Relaxed crystal structures

Cu8GeS6 (Pmn21), relaxed in HSE06:
{"group": "Pmn2_1", "cell": {"a": 7.071, "b": 6.996, "c": 9.837}, "sites": [["Cu", "2a", 0, 0.1013, 0], ["Cu", "2a", 0, 0.2313, 0.4576], ["Cu", "4b", 0.2038, 0.6087, 0.8301], ["Cu", "4b", 0.2065, 0.6554, 0.1297], ["Cu", "4b", 0.2123, 0.0236, 0.2359], ["Ge", "2a", 0, 0.7476, 0.4849], ["S", "2a", 0, 0.2704, 0.2284], ["S", "2a", 0, 0.4976, 0.6219], ["S", "2a", 0, 0.7683, 0.9773], ["S", "2a", 0, 0.9972, 0.6184], ["S", "4b", 0.2411, 0.2572, 0.8632]]}

Cu8SiSe6 (Pmn21), relaxed in HSE06:
{"group": "Pmn2_1", "cell": {"a": 7.326, "b": 7.253, "c": 10.241}, "sites": [["Cu", "2a", 0, 0.0998, 0], ["Cu", "2a", 0, 0.2405, 0.4444], ["Cu", "4b", 0.2072, 0.6076, 0.8163], ["Cu", "4b", 0.1955, 0.6453, 0.1254], ["Cu", "4b", 0.201, 0.0187, 0.2192], ["Si", "2a", 0, 0.752, 0.4749], ["Se", "2a", 0, 0.2845, 0.2113], ["Se", "2a", 0, 0.503, 0.6084], ["Se", "2a", 0, 0.7682, 0.9637], ["Se", "2a", 0, 0.9998, 0.6052], ["Se", "4b", 0.2426, 0.254, 0.8556]]}

Cu8GeSe6 (Pmn21), relaxed in HSE06:
{"group": "Pmn2_1", "cell": {"a": 7.391, "b": 7.326, "c": 10.29}, "sites": [["Cu", "2a", 0, 0.1028, 0], ["Cu", "2a", 0, 0.2435, 0.4507], ["Cu", "4b", 0.2105, 0.6086, 0.8241], ["Cu", "4b", 0.2103, 0.6602, 0.1187], ["Cu", "4b", 0.2002, 0.0161, 0.2201], ["Ge", "2a", 0, 0.752, 0.4757], ["Se", "2a", 0, 0.2782, 0.2177], ["Se", "2a", 0, 0.502, 0.6176], ["Se", "2a", 0, 0.7726, 0.9667], ["Se", "2a", 0, 1.0047, 0.6106], ["Se", "4b", 0.2362, 0.2569, 0.854]]}

Cu8SnS6 (Pmn21), relaxed in HSE06:
{"group": "Pmn2_1", "cell": {"a": 7.081, "b": 7.139, "c": 10.518}, "sites": [["Cu", "2a", 0, 0.0551, -0.0555], ["Cu", "2a", 0, 0.2442, 0.5], ["Cu", "4b", 0.2058, 0.6074, 0.8664], ["Cu", "4b", 0.2079, 0.6713, 0.1581], ["Cu", "4b", 0.2158, 0.0283, 0.2674], ["Sn", "2a", 0, 0.7478, 0.5113], ["S", "2a", 0, 0.2632, 0.286], ["S", "2a", 0, 0.4925, 0.6559], ["S", "2a", 0, 0.7549, 1.0062], ["S", "2a", 0, 1.0068, 0.6504], ["S", "4b", 0.2338, 0.2628, 0.8758]]}
